Relaxed surfaces of Zn2SbNi3O8 (P4332)

Miller indices refer to the conventional cell with roughly a = 8.4 Å. A slab's termination, or an adsorbate's site, needn't be the most stable one. Unless it was free, the lattice is the bulk crystal's, which may come from another functional.

A (100) slab with H added as an adsorbate (1 H, 12 Ni, 32 O, 4 Sb and 8 Zn atoms, net moment 3 μB), relaxed in r2SCAN with the first 29 atoms held:
57
Lattice="8.3584 0 0 0 8.3642 0 0 0 22.7772" pbc="T T F"
O 5.535 1.216 6.754
O 3.375 3.176 6.838
O 5.186 5.13 6.806
O 0.932 0.882 6.901
O 2.902 7.183 6.942
O 7.543 7.558 6.859
Ni 7.442 1.039 7.036
O 7.258 2.946 7.047
Ni 3.145 5.203 6.973
Ni 1.02 7.399 7.029
Zn 4.378 8.199 6.971
Sb 5.305 3.219 7.095
O 1.112 5.483 7.078
Zn 2.08 2.064 7.927
Zn 6.42 6.325 7.898
O 5.124 7.416 8.888
O 7.25 1.117 9.008
O 5.313 3.07 9.03
Sb 1.038 5.217 9.042
O 3.028 5.261 8.989
O 1.104 7.212 9.047
O 1.018 3.237 9.118
O 7.417 5.129 9.108
Ni 3.121 7.289 9.087
O 3.216 0.988 9.213
Ni 5.324 1.02 9.186
Ni 7.361 3.063 9.177
Zn 8.347 0.041 10.102
Zn 4.19 4.223 10.175
O 0.973 5.18 11.064
Ni 7.219 5.208 11.106
Ni 5.174 7.252 11.084
O 3.157 7.432 11.14
Sb 3.129 1.037 11.187
O 5.102 0.968 11.189
Ni 1.055 3.125 11.237
O 7.215 7.27 11.24
O 1.161 1.08 11.324
O 3.09 2.997 11.312
O 7.419 3.235 11.319
O 5.281 5.315 11.264
Zn 6.108 2.229 12.361
Zn 2.092 6.255 12.359
O 5.262 7.209 13.248
Sb 7.215 7.427 13.171
Ni 0.961 1.011 13.334
O 3.071 1.071 13.259
Ni 3.174 3.285 13.334
Ni 5.096 5.277 13.254
O 1.203 2.951 13.395
Zn 8.079 3.958 13.388
O 3.278 5.213 13.419
O 7.307 0.971 13.466
O 5.115 3.446 13.49
O 7.008 5.434 13.459
O 0.776 7.375 13.457
H 3.685 0.407 13.623

A (100) slab with S added as an adsorbate (12 Ni, 32 O, 1 S, 4 Sb and 8 Zn atoms, net moment 4 μB), relaxed in r2SCAN with the first 29 atoms held:
57
Lattice="8.3584 0 0 0 8.3642 0 0 0 22.7772" pbc="T T F"
O 5.535 1.216 6.754
O 3.375 3.176 6.838
O 5.186 5.13 6.806
O 0.932 0.882 6.901
O 2.902 7.183 6.942
O 7.543 7.558 6.859
Ni 7.442 1.039 7.036
O 7.258 2.946 7.047
Ni 3.145 5.203 6.973
Ni 1.02 7.399 7.029
Zn 4.378 8.199 6.971
Sb 5.305 3.219 7.095
O 1.112 5.483 7.078
Zn 2.08 2.064 7.927
Zn 6.42 6.325 7.898
O 5.124 7.416 8.888
O 7.25 1.117 9.008
O 5.313 3.07 9.03
Sb 1.038 5.217 9.042
O 3.028 5.261 8.989
O 1.104 7.212 9.047
O 1.018 3.237 9.118
O 7.417 5.129 9.108
Ni 3.121 7.289 9.087
O 3.216 0.988 9.213
Ni 5.324 1.02 9.186
Ni 7.361 3.063 9.177
Zn 8.347 0.041 10.102
Zn 4.19 4.223 10.175
O 0.978 5.186 11.064
Ni 7.215 5.252 11.136
Ni 5.185 7.247 11.09
O 3.166 7.407 11.114
O 5.139 0.921 11.171
Sb 3.159 1.023 11.215
O 3.093 3.015 11.231
Ni 1.074 3.112 11.181
O 1.18 1.077 11.269
O 7.432 3.254 11.334
O 5.265 5.316 11.265
O 7.211 7.324 11.408
Zn 6.204 2.107 12.345
Zn 2.175 6.203 12.336
O 3.127 1.248 13.184
Ni 5.009 5.111 13.208
O 4.732 6.952 13.231
Ni 1.146 1.055 13.292
O 1.308 3.012 13.323
Ni 3.186 3.143 13.252
Zn 8.17 4.017 13.278
O 7.006 5.432 13.321
Sb 7.451 7.461 13.347
O 7.554 1.053 13.405
O 5.038 3.281 13.392
O 3.194 4.949 13.418
O 0.996 7.356 13.503
S 5.37 7.605 14.592

A (100) slab with S added as an adsorbate (12 Ni, 32 O, 1 S, 4 Sb and 8 Zn atoms, net moment 2.5 μB), relaxed in r2SCAN with the first 29 atoms held:
57
Lattice="8.3584 0 0 0 8.3642 0 0 0 22.7772" pbc="T T F"
O 5.535 1.216 6.754
O 3.375 3.176 6.838
O 5.186 5.13 6.806
O 0.932 0.882 6.901
O 2.902 7.183 6.942
O 7.543 7.558 6.859
Ni 7.442 1.039 7.036
O 7.258 2.946 7.047
Ni 3.145 5.203 6.973
Ni 1.02 7.399 7.029
Zn 4.378 8.199 6.971
Sb 5.305 3.219 7.095
O 1.112 5.483 7.078
Zn 2.08 2.064 7.927
Zn 6.42 6.325 7.898
O 5.124 7.416 8.888
O 7.25 1.117 9.008
O 5.313 3.07 9.03
Sb 1.038 5.217 9.042
O 3.028 5.261 8.989
O 1.104 7.212 9.047
O 1.018 3.237 9.118
O 7.417 5.129 9.108
Ni 3.121 7.289 9.087
O 3.216 0.988 9.213
Ni 5.324 1.02 9.186
Ni 7.361 3.063 9.177
Zn 8.347 0.041 10.102
Zn 4.19 4.223 10.175
O 0.956 5.183 11.063
Ni 5.186 7.239 11.112
O 3.181 7.416 11.147
O 5.114 0.928 11.164
O 7.401 3.236 11.186
Ni 7.273 5.171 11.151
O 5.35 5.286 11.247
O 7.234 7.216 11.205
Sb 3.122 1.042 11.256
O 1.126 1.117 11.277
O 3.074 3.046 11.273
Ni 1.019 3.151 11.274
Zn 6.295 2.058 12.212
Zn 2.141 6.223 12.4
Sb 7.318 7.352 13.147
O 3.007 1.253 13.202
Ni 5.188 5.255 13.234
O 5.36 7.131 13.246
Ni 1.03 1.054 13.304
Ni 3.084 3.237 13.291
O 7.166 5.356 13.265
O 7.378 0.909 13.393
O 1.109 3.068 13.356
O 3.341 5.113 13.393
O 0.872 7.385 13.436
O 5.209 3.344 13.483
Zn 7.924 3.734 14.112
S 5.918 3.237 15.043

A (100) slab with S added as an adsorbate (12 Ni, 32 O, 1 S, 4 Sb and 8 Zn atoms, net moment 4.4 μB), relaxed in r2SCAN with the first 29 atoms held:
57
Lattice="8.3584 0 0 0 8.3642 0 0 0 22.7772" pbc="T T F"
O 5.535 1.216 6.754
O 3.375 3.176 6.838
O 5.186 5.13 6.806
O 0.932 0.882 6.901
O 2.902 7.183 6.942
O 7.543 7.558 6.859
Ni 7.442 1.039 7.036
O 7.258 2.946 7.047
Ni 3.145 5.203 6.973
Ni 1.02 7.399 7.029
Zn 4.378 8.199 6.971
Sb 5.305 3.219 7.095
O 1.112 5.483 7.078
Zn 2.08 2.064 7.927
Zn 6.42 6.325 7.898
O 5.124 7.416 8.888
O 7.25 1.117 9.008
O 5.313 3.07 9.03
Sb 1.038 5.217 9.042
O 3.028 5.261 8.989
O 1.104 7.212 9.047
O 1.018 3.237 9.118
O 7.417 5.129 9.108
Ni 3.121 7.289 9.087
O 3.216 0.988 9.213
Ni 5.324 1.02 9.186
Ni 7.361 3.063 9.177
Zn 8.347 0.041 10.102
Zn 4.19 4.223 10.175
O 0.961 5.177 11.06
Ni 5.208 7.254 11.144
O 5.131 0.953 11.174
Sb 3.156 1.068 11.23
Ni 0.996 3.122 11.228
O 3.025 3.061 11.224
O 7.398 3.22 11.192
Ni 7.257 5.152 11.18
O 7.25 7.206 11.245
O 3.206 7.43 11.157
O 1.157 1.088 11.265
O 5.318 5.294 11.288
Zn 2.003 6.372 12.238
Zn 6.199 2.212 12.4
O 3.027 1.295 13.198
O 1.197 3.062 13.216
Ni 5.216 5.162 13.248
Sb 7.28 7.403 13.19
Ni 1.01 1.091 13.283
Ni 3.115 3.175 13.272
O 5.374 7.135 13.282
O 7.385 0.96 13.434
O 4.96 3.294 13.412
O 7.299 5.381 13.442
O 0.865 7.447 13.417
O 3.072 5.08 13.471
Zn 0.483 4.559 14.153
S 2.477 5.111 15.096

A (100) slab (12 Ni, 32 O, 4 Sb and 8 Zn atoms, net moment 4 μB), relaxed in r2SCAN with the first 29 atoms held:
56
Lattice="8.3584 0 0 0 8.3642 0 0 0 22.7772" pbc="T T F"
O 5.535 1.216 6.754
O 3.375 3.176 6.838
O 5.186 5.13 6.806
O 0.932 0.882 6.901
O 2.902 7.183 6.942
O 7.543 7.558 6.859
Ni 7.442 1.039 7.036
O 7.258 2.946 7.047
Ni 3.145 5.203 6.973
Ni 1.02 7.399 7.029
Zn 4.378 8.199 6.971
Sb 5.305 3.219 7.095
O 1.112 5.483 7.078
Zn 2.08 2.064 7.927
Zn 6.42 6.325 7.898
O 5.124 7.416 8.888
O 7.25 1.117 9.008
O 5.313 3.07 9.03
Sb 1.038 5.217 9.042
O 3.028 5.261 8.989
O 1.104 7.212 9.047
O 1.018 3.237 9.118
O 7.417 5.129 9.108
Ni 3.121 7.289 9.087
O 3.216 0.988 9.213
Ni 5.324 1.02 9.186
Ni 7.361 3.063 9.177
Zn 8.347 0.041 10.102
Zn 4.19 4.223 10.175
O 0.963 5.171 11.065
Ni 7.214 5.203 11.092
Ni 5.177 7.245 11.101
O 5.12 0.946 11.169
Sb 3.141 1.035 11.236
O 3.074 3.03 11.23
Ni 1.058 3.106 11.189
O 7.224 7.252 11.248
O 3.162 7.419 11.158
O 1.15 1.078 11.289
O 5.288 5.3 11.268
O 7.413 3.234 11.386
Zn 6.116 2.144 12.378
Zn 2.098 6.245 12.35
O 3.07 1.303 13.2
Ni 3.16 3.218 13.248
Ni 5.096 5.222 13.241
O 5.281 7.128 13.232
Sb 7.233 7.401 13.183
Ni 1.035 1.02 13.306
O 1.278 3.003 13.333
Zn 8.159 4.016 13.303
O 4.995 3.377 13.416
O 3.248 5.065 13.377
O 0.804 7.357 13.442
O 7.35 0.948 13.468
O 7.003 5.397 13.517
